Relaxed crystal structures

Cu5ScS4 (Pm), relaxed in r2SCAN:
{"group": "Pm", "cell": {"a": 6.547, "b": 3.808, "c": 6.46, "beta": 94.64}, "sites": [["Sc", "1a", 0, 0, 0], ["S", "1a", 0.306, 0, 0.2834], ["S", "1b", 0.8261, 0.5, 0.2128], ["S", "1a", 0.6704, 0, 0.7464], ["S", "1b", 0.1733, 0.5, 0.7985], ["Cu", "1a", 0.3206, 0, 0.6577], ["Cu", "1b", 0.8321, 0.5, 0.68], ["Cu", "1a", 0.7761, 0, 0.4127], ["Cu", "1b", 0.1213, 0.5, 0.4349], ["Cu", "1b", 0.4941, 0.5, 0.2866]]}

Sc5N3S3 (Cm), relaxed in r2SCAN:
{"group": "Cm", "cell": {"a": 5.886, "b": 10.171, "c": 6.049, "beta": 108.88}, "sites": [["N", "2a", 0, 0, 0], ["N", "4b", 0.0583, 0.3141, -0.0004], ["Sc", "2a", 0.7584, 0, 0.1868], ["Sc", "4b", 0.7734, 0.3373, 0.1895], ["S", "2a", 0.5308, 0, 0.4865], ["S", "4b", 0.5332, 0.3339, 0.484], ["Sc", "4b", 0.3011, 0.332, 0.778]]}

Cu5ScS4 (P2/m), no spin, relaxed in r2SCAN:
{"group": "P2/m", "cell": {"a": 6.707, "b": 3.802, "c": 6.283, "beta": 91.36}, "sites": [["Sc", "1a", 0, 0, 0], ["S", "2m", 0.3086, 0, 0.2702], ["S", "2n", 0.8359, 0.5, 0.2302], ["Cu", "2m", 0.3349, 0, 0.644], ["Cu", "2n", 0.8457, 0.5, 0.6173], ["Cu", "1d", 0.5, 0, 0]]}

Cu5ScS4 (P2/m), relaxed in r2SCAN:
{"group": "P2/m", "cell": {"a": 6.707, "b": 3.801, "c": 6.283, "beta": 91.32}, "sites": [["Sc", "1a", 0, 0, 0], ["S", "2m", 0.3085, 0, 0.2702], ["S", "2n", 0.8358, 0.5, 0.2302], ["Cu", "2m", 0.3353, 0, 0.6439], ["Cu", "2n", 0.846, 0.5, 0.6177], ["Cu", "1d", 0.5, 0, 0]]}

Cu5ScS4 (C2/m), relaxed in r2SCAN:
{"group": "C2/m", "cell": {"a": 14.26, "b": 3.81, "c": 6.747, "beta": 118.62}, "sites": [["Sc", "2a", 0, 0, 0], ["S", "4i", 0.1306, 0, 0.433], ["S", "4i", 0.6205, 0, 0.9472], ["Cu", "4i", 0.8136, 0, 0.1534], ["Cu", "4i", 0.3186, 0, 0.6757], ["Cu", "2c", 0, 0, 0.5]]}

Cu3ScS3 (P-31c), relaxed in r2SCAN:
{"group": "P-31c", "cell": {"a": 6.534, "c": 12.299}, "sites": [["Sc", "2a", 0, 0, 0.25], ["Sc", "2c", "1/3", "2/3", 0.25], ["S", "12i", 0.0051, 0.3342, 0.3694], ["Cu", "12i", 0.9982, 0.3318, 0.5642]]}

Cu3ScS3 (C2/m), relaxed in r2SCAN:
{"group": "C2/m", "cell": {"a": 6.596, "b": 11.333, "c": 6.457, "beta": 84.25}, "sites": [["Sc", "4g", 0, 0.3344, 0], ["S", "4i", 0.3155, 0, 0.2205], ["S", "8j", 0.8053, 0.1735, 0.2237], ["Cu", "8j", 0.7614, 0.1511, 0.5708], ["Cu", "4i", 0.9655, 0, 0.2936]]}
